Relaxed structures from a DFT study of interstitial Ta at the 90° Shockley partial in Si (Fd-3m)

They can include metastable forms and reference structures, such as a clean host or a free molecule. Learned potentials proposed many of the starting structures, and made any amorphous part.

The defect in the dipole's cell (Si576Ta, charge -1), relaxed in r2SCAN:
577
Lattice="18.8602 -18.9094 0.0129 21.0645 18.9094 -0.0214 0 0 15.3992" pbc="T T T"
Si 19.638 -16.149 0.016
Si 21.826 -15.348 0.018
Si 15.066 -13.001 0.007
Si 21.737 -12.991 0.013
Si 17.288 -12.205 0.013
Si 23.921 -12.161 0.013
Si 10.547 -9.874 0.01
Si 17.261 -9.841 0.01
Si 23.899 -9.82 0.01
Si 19.486 -9.056 0.011
Si 19.521 -6.697 0.012
Si 26.131 -6.701 0.003
Si 8.259 -5.885 0.007
Si 15.072 -5.899 0.005
Si 21.747 -5.908 0.009
Si 28.341 -5.938 0.025
Si 21.855 -3.554 0.009
Si 28.394 -3.601 0.03
Si 15.173 -3.532 0.005
Si 3.677 -2.756 0.018
Si 17.449 -2.758 0.007
Si 24.09 -2.779 -0.001
Si 17.749 -0.409 0.016
Si 1.079 0.397 0.027
Si 19.99 0.397 0
Si 20.265 2.747 0.009
Si 26.926 2.733 0.02
Si 34.01 2.696 -0.002
Si 7.339 2.791 0.002
Si 13.744 2.893 0.019
Si 22.515 3.544 0.01
Si 29.366 3.474 0.034
Si 36.217 3.545 -0.008
Si 15.954 3.602 0.009
Si 29.349 5.85 0.017
Si 16.015 5.937 0.011
Si 22.616 5.902 0.006
Si 31.613 6.63 -0.008
Si 18.225 6.71 0.005
Si 24.86 6.678 0.011
Si 24.89 9.045 0.004
Si 11.641 9.066 -0.007
Si 18.246 9.057 0.006
Si 13.848 9.825 0.025
Si 27.126 9.826 0.009
Si 20.453 9.85 -0.001
Si 20.418 12.206 -0.004
Si 27.102 12.203 -0.002
Si 16.015 12.945 -0.008
Si 22.627 12.997 -0.006
Si 22.532 15.356 -0.008
Si 18.094 16.134 -0.01
Si 3.345 -0.397 0.079
Si 7.629 0.428 0.072
Si 13.823 12.158 0.054
Si 30.607 -2.913 0.171
Si 13.35 0.611 0.265
Si 31.1 -0.711 0.745
Si 11.136 0.615 1.257
Si 33.301 -0.58 1.684
Si 11.722 -3.426 1.806
Si 10.577 2.866 1.761
Si 16.317 -16.147 1.934
Si 18.519 -15.347 1.94
Si 18.419 -12.991 1.936
Si 25.023 -12.958 1.924
Si 13.905 -12.247 1.934
Si 20.626 -12.201 1.936
Si 13.899 -9.858 1.927
Si 20.595 -9.846 1.933
Si 27.187 -9.817 1.91
Si 16.137 -9.059 1.938
Si 29.404 -9.091 1.931
Si 9.431 -9.046 1.938
Si 22.802 -9.048 1.936
Si 29.403 -6.771 1.94
Si 16.173 -6.684 1.941
Si 22.831 -6.7 1.934
Si 9.436 -6.64 1.927
Si 18.42 -5.906 1.938
Si 25.044 -5.923 1.927
Si 11.688 -5.826 1.867
Si 25.133 -3.578 1.93
Si 4.832 -3.534 1.946
Si 18.529 -3.543 1.942
Si 33.737 -2.875 1.932
Si 20.782 -2.751 1.933
Si 27.34 -2.809 1.938
Si 14.061 -2.703 1.909
Si 27.599 -0.475 1.906
Si 21.054 -0.398 1.925
Si 23.324 0.399 1.886
Si 37.706 0.403 1.907
Si 4.074 2.762 1.933
Si 16.969 2.751 1.938
Si 23.61 2.752 1.937
Si 32.769 3.401 1.915
Si 19.194 3.544 1.936
Si 6.225 3.609 1.906
Si 12.711 3.729 1.924
Si 32.736 5.806 1.915
Si 19.296 5.9 1.931
Si 25.971 5.883 1.942
Si 12.733 6.037 1.933
Si 14.949 6.735 1.935
Si 21.52 6.698 1.93
Si 8.341 6.769 1.864
Si 28.265 9.028 1.933
Si 14.953 9.062 1.944
Si 21.553 9.058 1.927
Si 17.151 9.848 1.93
Si 23.778 9.849 1.925
Si 17.114 12.191 1.927
Si 23.753 12.213 1.922
Si 19.305 12.99 1.922
Si 25.977 13.009 1.923
Si 19.206 15.341 1.914
Si 21.392 16.145 1.914
Si 21.078 18.504 1.922
Si 31.602 -6.024 2.03
Si 7.057 -2.706 1.955
Si 14.533 -0.374 2.011
Si 4.476 0.415 2
Si 16.752 0.397 1.963
Si 30.49 2.601 2.004
Si 25.885 3.517 1.962
Si 28.236 6.626 1.964
Si 31.579 -3.704 2.107
Si 6.789 -0.339 2.107
Si 29.861 0.259 2.388
Si 11.236 -0.343 3.466
Si 34.271 0.343 3.679
Si 9.467 3.683 3.696
Si 26.089 -9.069 3.843
Si 12.777 -9.033 3.843
Si 12.794 -6.633 3.824
Si 10.661 -2.65 3.754
Si 24.329 -0.405 3.828
Si 36.574 -0.412 3.783
Si 1.098 0.405 3.846
Si 26.56 0.362 3.807
Si 33.999 2.706 3.824
Si 13.685 2.782 3.83
Si 36.218 3.532 3.836
Si 9.448 6.008 3.766
Si 31.611 6.629 3.844
Si 27.147 9.862 3.849
Si 20.411 12.196 3.846
Si 27.145 12.254 3.843
Si 22.617 12.988 3.844
Si 22.517 15.345 3.838
Si 18.106 16.148 3.838
Si 19.643 -16.146 3.867
Si 21.829 -15.343 3.87
Si 15.068 -13.01 3.855
Si 21.732 -12.992 3.862
Si 17.289 -12.213 3.861
Si 23.925 -12.194 3.859
Si 10.548 -9.875 3.858
Si 23.89 -9.851 3.858
Si 17.265 -9.848 3.858
Si 19.489 -9.06 3.859
Si 19.525 -6.7 3.859
Si 26.093 -6.742 3.854
Si 28.305 -6.03 3.858
Si 15.057 -5.871 3.864
Si 21.749 -5.905 3.858
Si 8.322 -5.804 3.861
Si 28.314 -3.72 3.866
Si 34.813 -3.604 3.875
Si 15.133 -3.494 3.871
Si 21.858 -3.548 3.856
Si 8.311 -3.389 3.853
Si 3.653 -2.764 3.861
Si 24.085 -2.76 3.852
Si 17.428 -2.745 3.869
Si 3.33 -0.404 3.869
Si 17.726 -0.396 3.925
Si 13.435 0.424 3.905
Si 19.994 0.396 3.879
Si 20.263 2.749 3.864
Si 27.006 2.694 3.877
Si 7.293 2.893 3.857
Si 29.35 3.381 3.925
Si 15.903 3.547 3.858
Si 22.508 3.543 3.856
Si 29.366 5.792 3.891
Si 15.993 5.898 3.858
Si 22.621 5.908 3.853
Si 18.207 6.686 3.854
Si 24.863 6.7 3.856
Si 11.641 6.772 3.855
Si 18.236 9.037 3.85
Si 11.637 9.092 3.862
Si 24.903 9.071 3.851
Si 13.859 9.803 3.881
Si 20.443 9.839 3.851
Si 13.847 12.122 3.911
Si 16.018 12.96 3.861
Si 30.447 -2.855 4.014
Si 7.701 0.602 4.124
Si 29.856 -0.621 4.607
Si 9.905 0.606 5.125
Si 27.675 -0.612 5.606
Si 10.443 2.85 5.629
Si 11.713 -3.435 5.74
Si 33.434 -0.428 5.701
Si 37.697 0.397 5.708
Si 8.355 6.748 5.717
Si 21.1 18.512 5.746
Si 16.303 -16.154 5.786
Si 18.509 -15.357 5.794
Si 18.413 -12.998 5.79
Si 25.021 -12.944 5.798
Si 13.941 -12.207 5.78
Si 20.621 -12.208 5.789
Si 20.588 -9.853 5.788
Si 13.917 -9.831 5.768
Si 27.193 -9.828 5.764
Si 22.795 -9.061 5.783
Si 29.398 -9.062 5.797
Si 9.43 -9.049 5.783
Si 16.152 -9.048 5.781
Si 16.184 -6.681 5.779
Si 22.817 -6.715 5.786
Si 29.394 -6.74 5.804
Si 9.434 -6.647 5.783
Si 31.602 -6.007 5.833
Si 18.429 -5.906 5.783
Si 25.026 -5.945 5.781
Si 11.683 -5.833 5.762
Si 25.084 -3.611 5.789
Si 4.815 -3.547 5.778
Si 18.54 -3.547 5.783
Si 27.29 -2.9 5.784
Si 20.79 -2.751 5.784
Si 33.697 -2.794 5.777
Si 7.026 -2.708 5.77
Si 14.023 -2.697 5.821
Si 21.073 -0.401 5.791
Si 4.312 0.407 5.824
Si 23.312 0.402 5.769
Si 16.952 2.747 5.79
Si 4.076 2.772 5.783
Si 23.604 2.752 5.778
Si 19.183 3.538 5.785
Si 25.882 3.523 5.778
Si 32.86 3.508 5.775
Si 6.233 3.63 5.801
Si 12.656 3.582 5.757
Si 12.701 5.928 5.766
Si 19.291 5.898 5.781
Si 25.973 5.891 5.776
Si 32.785 5.881 5.768
Si 14.918 6.681 5.784
Si 21.518 6.691 5.778
Si 28.233 6.654 5.785
Si 14.942 9.016 5.795
Si 28.259 9.044 5.774
Si 21.551 9.052 5.775
Si 17.144 9.815 5.776
Si 23.775 9.844 5.775
Si 17.121 12.158 5.769
Si 23.745 12.207 5.769
Si 19.305 12.989 5.77
Si 25.968 12.999 5.765
Si 19.216 15.346 5.762
Si 21.403 16.149 5.765
Si 31.569 -3.683 5.873
Si 6.523 -0.374 5.885
Si 16.599 0.403 5.854
Si 30.636 2.679 5.862
Si 14.273 -0.336 5.951
Si 31.262 0.379 6.14
Si 9.813 -0.374 7.311
Si 10.409 -2.682 7.596
Si 26.736 0.342 7.59
Si 34.507 0.366 7.613
Si 9.463 3.675 7.589
Si 9.44 5.998 7.644
Si 19.64 -16.149 7.72
Si 21.827 -15.348 7.721
Si 15.07 -12.998 7.712
Si 21.737 -12.991 7.715
Si 17.292 -12.203 7.716
Si 23.922 -12.161 7.715
Si 10.549 -9.865 7.711
Si 17.263 -9.837 7.713
Si 23.899 -9.819 7.711
Si 12.786 -9.053 7.695
Si 19.489 -9.052 7.713
Si 26.106 -9.036 7.689
Si 12.818 -6.667 7.674
Si 19.523 -6.691 7.715
Si 26.128 -6.696 7.706
Si 8.259 -5.884 7.706
Si 15.075 -5.896 7.707
Si 21.751 -5.9 7.713
Si 28.34 -5.93 7.729
Si 28.384 -3.585 7.741
Si 34.811 -3.634 7.674
Si 8.185 -3.51 7.697
Si 15.177 -3.529 7.707
Si 21.858 -3.54 7.717
Si 3.676 -2.756 7.72
Si 17.454 -2.756 7.711
Si 24.091 -2.749 7.713
Si 17.757 -0.407 7.721
Si 24.435 -0.403 7.654
Si 36.718 -0.409 7.664
Si 1.072 0.396 7.737
Si 20.003 0.395 7.709
Si 20.265 2.747 7.709
Si 27.016 2.701 7.674
Si 34.011 2.704 7.708
Si 7.338 2.791 7.702
Si 13.741 2.893 7.719
Si 29.328 3.443 7.715
Si 22.514 3.541 7.706
Si 36.221 3.546 7.701
Si 15.951 3.6 7.711
Si 29.357 5.837 7.703
Si 16.015 5.934 7.712
Si 22.617 5.902 7.703
Si 31.608 6.644 7.691
Si 11.643 6.743 7.686
Si 18.223 6.711 7.706
Si 24.861 6.68 7.703
Si 24.89 9.048 7.699
Si 11.639 9.067 7.695
Si 18.246 9.058 7.706
Si 13.853 9.807 7.715
Si 27.125 9.833 7.699
Si 20.453 9.852 7.7
Si 13.834 12.133 7.735
Si 20.418 12.208 7.697
Si 27.1 12.207 7.692
Si 16.021 12.939 7.685
Si 22.626 13 7.696
Si 22.531 15.358 7.694
Si 18.105 16.136 7.683
Si 30.603 -2.871 7.834
Si 3.341 -0.397 7.784
Si 7.628 0.427 7.772
Si 13.351 0.61 7.965
Si 31.163 -0.623 8.275
Si 11.136 0.614 8.956
Si 33.323 -0.612 9.372
Si 11.722 -3.425 9.506
Si 10.577 2.865 9.461
Si 16.316 -16.149 9.641
Si 18.518 -15.347 9.644
Si 18.42 -12.99 9.639
Si 25.024 -12.958 9.625
Si 13.895 -12.255 9.634
Si 20.628 -12.197 9.638
Si 13.894 -9.863 9.628
Si 20.6 -9.841 9.635
Si 27.186 -9.817 9.611
Si 16.134 -9.062 9.639
Si 29.4 -9.086 9.633
Si 9.43 -9.041 9.637
Si 22.808 -9.038 9.638
Si 29.395 -6.764 9.646
Si 16.173 -6.685 9.643
Si 22.841 -6.687 9.637
Si 9.436 -6.637 9.627
Si 18.421 -5.906 9.642
Si 25.056 -5.9 9.632
Si 11.688 -5.824 9.568
Si 4.831 -3.535 9.647
Si 18.532 -3.541 9.648
Si 25.154 -3.546 9.639
Si 33.758 -2.901 9.618
Si 14.061 -2.702 9.61
Si 20.787 -2.748 9.644
Si 21.076 -0.397 9.636
Si 27.597 -0.404 9.622
Si 23.356 0.393 9.604
Si 37.682 0.398 9.629
Si 23.622 2.746 9.623
Si 4.075 2.761 9.635
Si 16.968 2.752 9.639
Si 32.729 3.387 9.623
Si 19.194 3.544 9.635
Si 25.909 3.503 9.62
Si 6.226 3.608 9.607
Si 12.71 3.729 9.624
Si 32.72 5.801 9.613
Si 19.297 5.901 9.63
Si 25.983 5.877 9.62
Si 12.733 6.036 9.632
Si 14.949 6.735 9.636
Si 21.521 6.698 9.628
Si 28.24 6.652 9.635
Si 8.341 6.769 9.565
Si 28.26 9.043 9.622
Si 14.953 9.062 9.644
Si 21.554 9.058 9.626
Si 17.15 9.849 9.63
Si 23.779 9.848 9.624
Si 17.112 12.193 9.628
Si 23.752 12.212 9.622
Si 19.304 12.991 9.623
Si 25.977 13.008 9.622
Si 19.202 15.342 9.615
Si 21.389 16.146 9.617
Si 21.062 18.503 9.634
Si 31.606 -6.055 9.693
Si 31.607 -3.746 9.732
Si 27.37 -2.766 9.671
Si 7.056 -2.707 9.655
Si 14.534 -0.374 9.711
Si 4.476 0.414 9.702
Si 16.754 0.398 9.664
Si 30.377 2.669 9.693
Si 6.789 -0.34 9.807
Si 29.816 0.361 9.842
Si 11.236 -0.343 11.164
Si 34.188 0.315 11.422
Si 9.467 3.682 11.396
Si 26.093 -9.059 11.543
Si 12.775 -9.033 11.544
Si 12.794 -6.633 11.523
Si 10.661 -2.649 11.454
Si 36.524 -0.42 11.502
Si 1.095 0.404 11.548
Si 33.966 2.687 11.53
Si 13.686 2.782 11.53
Si 22.519 3.542 11.547
Si 36.194 3.521 11.532
Si 22.625 5.906 11.548
Si 9.449 6.007 11.466
Si 31.604 6.632 11.546
Si 24.872 6.688 11.545
Si 24.907 9.062 11.545
Si 27.148 9.861 11.548
Si 20.409 12.196 11.547
Si 27.144 12.253 11.543
Si 22.617 12.986 11.545
Si 22.513 15.343 11.54
Si 18.098 16.147 11.54
Si 19.645 -16.145 11.567
Si 21.831 -15.341 11.57
Si 15.057 -13.021 11.555
Si 21.735 -12.99 11.563
Si 17.281 -12.218 11.561
Si 23.926 -12.189 11.559
Si 10.548 -9.874 11.558
Si 17.263 -9.851 11.559
Si 23.895 -9.845 11.559
Si 19.49 -9.059 11.56
Si 19.531 -6.698 11.561
Si 26.102 -6.729 11.557
Si 28.307 -5.998 11.567
Si 15.056 -5.871 11.564
Si 21.758 -5.897 11.563
Si 8.322 -5.805 11.561
Si 28.343 -3.68 11.593
Si 34.806 -3.607 11.584
Si 15.132 -3.494 11.571
Si 21.878 -3.541 11.564
Si 8.31 -3.389 11.553
Si 30.526 -2.928 11.641
Si 3.651 -2.767 11.563
Si 17.426 -2.745 11.57
Si 24.111 -2.742 11.569
Si 3.328 -0.406 11.57
Si 17.728 -0.395 11.626
Si 24.386 -0.391 11.557
Si 13.434 0.424 11.603
Si 19.999 0.396 11.58
Si 26.633 0.38 11.607
Si 20.271 2.748 11.557
Si 26.984 2.72 11.572
Si 7.294 2.892 11.558
Si 29.291 3.467 11.624
Si 15.904 3.551 11.559
Si 29.347 5.847 11.577
Si 15.993 5.903 11.56
Si 18.208 6.688 11.554
Si 11.641 6.772 11.553
Si 18.235 9.039 11.551
Si 11.637 9.092 11.56
Si 13.857 9.81 11.577
Si 20.443 9.839 11.551
Si 13.84 12.13 11.605
Si 16.014 12.959 11.563
Si 7.704 0.602 11.823
Si 30.047 -0.667 11.918
Si 9.908 0.607 12.825
Si 28.07 -0.438 13.314
Si 10.445 2.851 13.329
Si 11.712 -3.435 13.439
Si 37.68 0.391 13.408
Si 8.356 6.748 13.415
Si 21.09 18.51 13.444
Si 16.297 -16.156 13.479
Si 18.505 -15.356 13.489
Si 18.414 -12.996 13.487
Si 25.022 -12.944 13.497
Si 13.918 -12.231 13.477
Si 20.624 -12.202 13.488
Si 13.905 -9.848 13.466
Si 20.597 -9.843 13.486
Si 27.194 -9.829 13.461
Si 9.429 -9.05 13.484
Si 16.143 -9.058 13.48
Si 29.398 -9.063 13.494
Si 22.807 -9.041 13.482
Si 16.18 -6.688 13.478
Si 22.846 -6.688 13.486
Si 29.394 -6.741 13.501
Si 9.434 -6.648 13.483
Si 31.599 -6.004 13.536
Si 18.426 -5.91 13.482
Si 25.062 -5.895 13.482
Si 11.682 -5.833 13.462
Si 4.816 -3.551 13.478
Si 18.538 -3.551 13.481
Si 25.185 -3.545 13.487
Si 20.789 -2.754 13.482
Si 33.695 -2.786 13.491
Si 7.026 -2.709 13.469
Si 14.021 -2.696 13.519
Si 27.394 -2.727 13.507
Si 21.075 -0.403 13.493
Si 33.317 -0.432 13.482
Si 4.316 0.407 13.52
Si 16.595 0.405 13.55
Si 23.315 0.407 13.465
Si 16.957 2.748 13.487
Si 30.55 2.651 13.478
Si 4.078 2.772 13.482
Si 23.603 2.758 13.479
Si 32.803 3.444 13.479
Si 19.191 3.538 13.48
Si 25.869 3.526 13.478
Si 6.234 3.63 13.501
Si 12.658 3.584 13.456
Si 32.758 5.834 13.464
Si 12.702 5.929 13.464
Si 19.295 5.898 13.479
Si 25.965 5.891 13.48
Si 14.916 6.692 13.486
Si 21.522 6.69 13.475
Si 28.22 6.661 13.486
Si 14.936 9.031 13.5
Si 21.553 9.05 13.474
Si 28.257 9.048 13.48
Si 17.142 9.818 13.478
Si 23.778 9.836 13.472
Si 17.115 12.161 13.474
Si 23.747 12.2 13.467
Si 19.301 12.989 13.471
Si 25.969 12.994 13.467
Si 19.207 15.346 13.466
Si 21.396 16.147 13.466
Si 31.576 -3.682 13.578
Si 6.526 -0.375 13.582
Si 14.27 -0.335 13.649
Si 31.032 0.309 13.765
Si 9.814 -0.374 15.011
Si 10.409 -2.682 15.296
Si 34.488 0.365 15.325
Si 9.464 3.676 15.288
Si 9.441 5.999 15.343
Si 12.783 -9.058 15.394
Si 26.105 -9.039 15.386
Si 12.815 -6.671 15.372
Si 34.795 -3.628 15.39
Si 8.185 -3.511 15.397
Si 24.407 -0.437 15.351
Si 36.703 -0.412 15.364
Si 26.627 0.415 15.373
Ta 29.141 0.998 15.38
Si 11.645 6.743 15.384
